Relaxed structures: I4/mmm Cs2HgO2(110) on P21/c La2SiO5(10-1)

3 cells of Cs2HgO2(110) on 2 of La2SiO5(10-1), with [3-31] along [111]; the film is strained by +4.7% and +2.9% in the plane and −3.5% along its normal. The learned potential PET-MAD placed the film on the substrate, for up to three pairs of terminations. DFT then relaxed up to 6 Å on each side of the interface, with the rest of the substrate held and the rest of the film rigid, and the same atoms of each slab alone.

The interface (36 Cs, 18 Hg, 48 La, 156 O and 24 Si atoms), relaxed in r2SCAN+rVV10:
282
Lattice="7.5015 9.6815 0 -7.5015 9.6815 0 0 0 50.4" pbc="T T F"
O 0.63 5.784 7.44
O 0.63 15.466 7.44
O -3.568 12.009 7.715
O 3.933 12.009 7.715
O -4.736 9.475 7.867
O 2.765 9.475 7.867
O -1.836 4.455 7.992
O -1.836 14.136 7.992
O -0.925 9.468 8.094
O 6.577 9.468 8.094
La 2.704 4.431 8.281
La 2.704 14.112 8.281
La 0.912 8.067 8.361
La 0.912 17.749 8.361
Si -0.514 5.23 8.481
Si -0.514 14.911 8.481
Si -4.394 10.903 8.574
Si 3.107 10.903 8.574
La -1.313 2.09 8.757
La -2.766 8.185 8.775
La 4.736 8.185 8.775
La -1.313 11.771 8.757
O -4.616 6.65 9.061
O 2.886 6.65 9.061
O -5.667 11.678 9.176
O 1.835 11.678 9.176
O -0.928 6.587 9.332
O -0.928 16.269 9.332
O 0.354 4.16 9.387
O 0.355 13.841 9.387
O -3.24 10.451 9.693
O 4.261 10.451 9.693
O 3.221 4.271 10.562
O 3.221 13.953 10.562
O -0.315 0.875 10.862
O 0.989 8.155 10.861
O -0.315 10.556 10.862
O 0.989 17.836 10.861
O -1.887 2.994 11.028
O -1.887 12.675 11.028
O -2.798 7.979 11.118
O 4.704 7.979 11.118
La 1.105 2.954 11.373
La 1.105 12.635 11.373
La -4.694 6.578 11.505
La 2.807 6.578 11.505
Si -6.937 9.488 11.725
Si 0.565 9.488 11.725
Si -3.17 13.412 11.654
Si 4.332 13.412 11.654
La -0.928 6.623 11.864
La -0.928 16.304 11.864
La -2.6 10.259 11.996
La 4.902 10.259 11.996
O 0.968 5.253 12.271
O 0.968 14.934 12.271
O -5.661 10.227 12.356
O 1.84 10.227 12.356
O -2.757 5.077 12.486
O -2.757 14.759 12.486
O -4.032 12.355 12.556
O 3.47 12.355 12.556
O -0.531 8.917 12.815
O -0.531 18.598 12.815
O 0.531 2.815 13.752
O 0.531 12.496 13.752
O -3.47 9.059 14.011
O 4.032 9.059 14.011
O -4.744 6.654 14.081
O 2.757 6.654 14.081
O -1.856 11.175 14.216
O 5.646 11.175 14.216
O -0.948 6.493 14.298
O -0.948 16.174 14.298
La -4.905 11.18 14.586
La 2.596 11.18 14.586
La 0.935 5.102 14.699
La 0.935 14.784 14.699
Si -0.585 2.261 14.832
Si -0.585 11.942 14.832
Si -4.335 8.004 14.919
Si 3.166 8.004 14.919
La -2.816 5.163 15.052
La -2.816 14.844 15.052
La -1.155 8.767 15.165
La 6.347 8.767 15.165
O 2.802 3.772 15.453
O -5.607 8.772 15.535
O 1.895 8.772 15.535
O 2.802 13.454 15.453
O 0.281 1.207 15.74
O -0.994 3.611 15.67
O 0.281 10.888 15.74
O -0.994 13.292 15.67
O -3.22 7.45 15.999
O 4.281 7.45 15.999
O -4.281 11.03 16.936
O 3.22 11.03 16.936
O -0.281 7.592 17.195
O -0.281 17.274 17.195
O 0.994 5.188 17.265
O 0.994 14.87 17.265
O -1.895 9.708 17.401
O 5.607 9.708 17.401
O -2.802 5.026 17.483
O -2.802 14.708 17.483
La -6.347 9.714 17.77
La 1.155 9.714 17.77
La 2.816 3.636 17.884
La 2.816 13.317 17.884
Si -3.166 10.476 18.017
Si 4.335 10.476 18.017
Si 0.585 6.538 18.103
Si 0.585 16.219 18.103
La -0.935 3.696 18.236
La -0.935 13.378 18.236
La -2.596 7.3 18.349
La 4.905 7.3 18.349
O 0.948 2.306 18.637
O 0.948 11.987 18.637
O -5.646 7.306 18.719
O 1.856 7.306 18.719
O -4.032 9.422 18.924
O 3.47 9.422 18.924
O -2.757 11.826 18.855
O 4.744 11.826 18.855
O -0.531 5.984 19.184
O -0.531 15.665 19.184
O -6.971 9.563 20.121
O 0.531 9.563 20.121
O -3.524 6.142 20.421
O 4.028 6.108 20.419
O 2.811 3.698 20.479
O 2.736 13.413 20.474
O -1.818 8.181 20.564
O 5.674 8.195 20.584
O -0.984 3.587 20.696
O -0.924 13.242 20.681
La 2.614 8.183 20.933
La -4.949 8.242 20.975
La 0.93 11.812 21.037
La 0.918 2.207 21.059
Si -0.552 8.944 21.186
Si 6.911 9.014 21.19
Si 3.213 5.035 21.341
Si 3.088 14.779 21.32
La -2.794 11.907 21.411
La 4.655 11.986 21.445
La -1.228 5.868 21.626
La -1.041 15.509 21.599
O 2.833 10.452 21.789
O -4.73 10.572 21.838
O 1.782 15.537 21.877
O 1.907 5.724 21.988
O -1.024 10.27 22.028
O 6.445 10.379 21.983
O 0.376 7.909 22.052
O 0.287 17.725 22.168
O -3.32 4.579 22.439
O -3.155 14.194 22.417
O 3.314 7.967 23.272
O -4.321 8.195 23.289
O 0.886 11.735 23.486
O 0.829 2.318 23.566
O -0.574 4.696 23.732
O -1.756 7.278 23.69
O -0.164 14.259 23.707
O -2.761 11.728 23.82
O -1.686 16.558 23.842
O 4.572 11.702 23.887
La 2.755 10.225 24.099
La 1.327 6.612 24.18
La -4.744 10.448 24.176
Si -3.157 7.688 24.349
Si 4.449 7.522 24.413
La 6.551 10.335 24.425
La 1.134 16.521 24.35
Si 0.328 3.577 24.526
La -0.947 10.193 24.456
Si 0.642 13.044 24.461
La -2.51 13.906 24.785
La -3.011 4.226 24.889
O 0.963 8.912 24.999
O -6.547 9.211 25.025
O 2.085 13.507 25.023
O 1.597 4.361 25.131
O -3.925 6.488 25.136
O 4.701 8.949 25.198
O 3.646 6.379 25.253
O -2.938 9.032 25.301
O -0.671 2.815 25.603
O -0.423 12.447 25.563
O 0.575 16.12 26.533
O -3.305 13.02 26.761
O -3.135 4.29 27.299
Hg -0.696 17.163 27.639
Cs 1.477 2.631 27.73
Hg -1.312 4.908 27.811
Cs -4.146 7.644 27.771
Cs 4.581 10.894 27.838
Hg -2.068 11.876 27.825
Cs 1.28 13.682 27.872
Cs 0.454 8.446 28
Cs 3.439 5.879 28.092
O 0.487 5.479 28.286
O 5.612 8.423 28.858
O -0.917 10.785 28.949
O 0.806 1.658 30.816
O -3.463 8.05 30.807
O 0.684 14.531 30.831
Hg -1.3 14.574 30.838
Hg -1.168 1.735 30.863
Hg -1.48 8.091 30.929
O 4.349 11.478 30.854
O -3.276 14.622 30.894
Cs 3.691 14.553 30.89
Cs 0.963 17.774 30.912
Cs 1.184 4.995 31.03
O 0.501 8.116 31.029
Cs 3.777 8.333 30.982
Cs 1.011 11.226 30.952
Cs -3.704 11.335 30.95
Cs 1.144 1.6 33.881
O 0.582 4.445 33.882
Hg -1.34 4.905 33.881
Cs 3.672 4.966 33.88
O -3.271 5.341 33.878
Cs 1.144 8.055 33.881
Hg 6.161 8.132 33.881
Cs -3.829 8.193 33.88
O 4.231 8.568 33.878
O 0.582 10.899 33.882
Hg -1.34 11.36 33.881
Cs 3.672 11.42 33.88
O -3.271 11.795 33.878
Cs 1.144 14.509 33.881
O 0.582 17.354 33.882
O 0.582 1.218 36.854
Cs 1.144 4.827 36.853
Cs -3.829 4.966 36.852
O 0.582 7.672 36.854
Hg -1.34 8.132 36.853
Cs 3.672 8.193 36.852
O -3.271 8.568 36.85
Cs 1.144 11.282 36.853
Cs -3.829 11.42 36.852
Hg 6.161 11.36 36.853
O 4.231 11.795 36.85
O 0.582 14.126 36.854
Hg -1.34 14.587 36.853
O -3.271 15.022 36.85
Cs 1.144 17.736 36.853
Cs 1.137 1.64 39.836
Cs 3.671 4.944 39.835
Cs 1.137 8.095 39.836
Cs -3.83 8.172 39.835
Cs 3.671 11.399 39.835
Cs 1.137 14.549 39.836
O 0.629 4.813 39.924
Hg -1.348 4.913 39.918
O -3.328 4.999 39.927
Hg 6.153 8.14 39.918
O 4.174 8.226 39.927
O 0.628 11.267 39.924
Hg -1.348 11.367 39.918
O -3.328 11.454 39.927
O 0.629 17.722 39.924
O 0.622 1.591 42.769
O 0.622 8.045 42.769
Hg -1.354 8.13 42.8
O -3.332 8.206 42.777
O 4.17 11.434 42.777
Hg 6.147 11.357 42.8
O 0.622 14.499 42.769
Hg -1.354 14.585 42.8
O -3.332 14.661 42.777
Cs 1.215 4.907 42.891
Cs -6.286 8.134 42.891
Cs 3.592 8.136 42.891
Cs -3.909 11.363 42.891
Cs 1.215 11.361 42.891
Cs 3.592 14.59 42.891

The strained slab of I4/mmm Cs2HgO2(110) alone (36 Cs, 18 Hg and 36 O atoms), relaxed in r2SCAN+rVV10:
90
Lattice="7.5015 9.6815 0 -7.5015 9.6815 0 0 0 28.8" pbc="T T F"
Cs 1.21 1.661 6.904
Cs 3.594 4.893 6.903
Cs -3.91 8.12 6.903
Cs 1.21 8.112 6.903
Cs 3.592 11.346 6.904
Cs 1.211 14.567 6.904
O 0.626 4.808 7.023
Hg -1.351 4.883 7.006
O -3.327 4.959 7.02
Hg 6.149 8.109 7.006
O 4.173 8.187 7.02
Hg -1.352 11.336 7.006
O 0.624 11.262 7.023
O -3.328 11.41 7.02
O 0.624 17.715 7.023
O 0.625 1.568 9.855
Cs 1.132 4.853 9.944
O 0.625 8.023 9.855
Hg -1.349 8.114 9.856
O -3.323 8.205 9.853
Cs 3.672 8.151 9.944
Cs 1.132 11.305 9.944
Hg 6.152 11.341 9.856
Cs -3.829 11.374 9.944
O 4.178 11.433 9.853
O 0.625 14.478 9.855
Hg -1.349 14.569 9.855
Cs 3.673 14.604 9.943
O -3.324 14.661 9.852
Cs 1.131 17.76 9.944
Cs 1.143 1.583 12.917
O 0.581 4.428 12.918
Hg -1.341 4.888 12.917
Cs 3.671 4.949 12.915
O -3.272 5.324 12.914
Cs 1.143 8.038 12.917
Hg 6.16 8.115 12.917
Cs -3.83 8.176 12.915
O 4.23 8.551 12.914
O 0.581 10.882 12.918
Hg -1.341 11.342 12.917
Cs 3.671 11.403 12.915
O -3.272 11.778 12.914
Cs 1.143 14.492 12.917
O 0.581 17.337 12.918
O 0.581 1.201 15.89
Cs 1.143 4.81 15.889
Cs -3.83 4.949 15.888
O 0.581 7.655 15.89
Hg -1.341 8.115 15.889
Cs 3.671 8.176 15.888
O -3.272 8.551 15.886
Cs 1.143 11.265 15.889
Hg 6.16 11.342 15.889
Cs -3.83 11.403 15.888
O 4.23 11.778 15.886
O 0.581 14.109 15.89
Hg -1.341 14.57 15.889
O -3.271 15.005 15.886
Cs 1.143 17.719 15.889
Cs 1.136 1.623 18.872
Cs 3.67 4.928 18.871
Cs 1.136 8.078 18.872
Cs -3.831 8.155 18.871
Cs 3.67 11.382 18.871
Cs 1.136 14.532 18.872
O 0.628 4.796 18.96
Hg -1.349 4.896 18.954
O -3.329 4.982 18.963
Hg 6.152 8.123 18.954
O 4.173 8.209 18.963
O 0.627 11.25 18.96
O -3.329 11.437 18.963
Hg -1.349 11.35 18.954
O 0.627 17.705 18.96
O 0.621 1.573 21.805
O 0.621 8.028 21.805
Hg -1.355 8.113 21.836
O -3.333 8.189 21.812
Hg 6.146 11.34 21.836
O 4.169 11.417 21.812
O 0.621 14.482 21.805
O -3.333 14.644 21.812
Hg -1.355 14.568 21.836
Cs 1.214 4.89 21.927
Cs -6.287 8.117 21.927
Cs 3.591 8.118 21.927
Cs -3.91 11.346 21.927
Cs 1.214 11.344 21.927
Cs 3.591 14.573 21.927
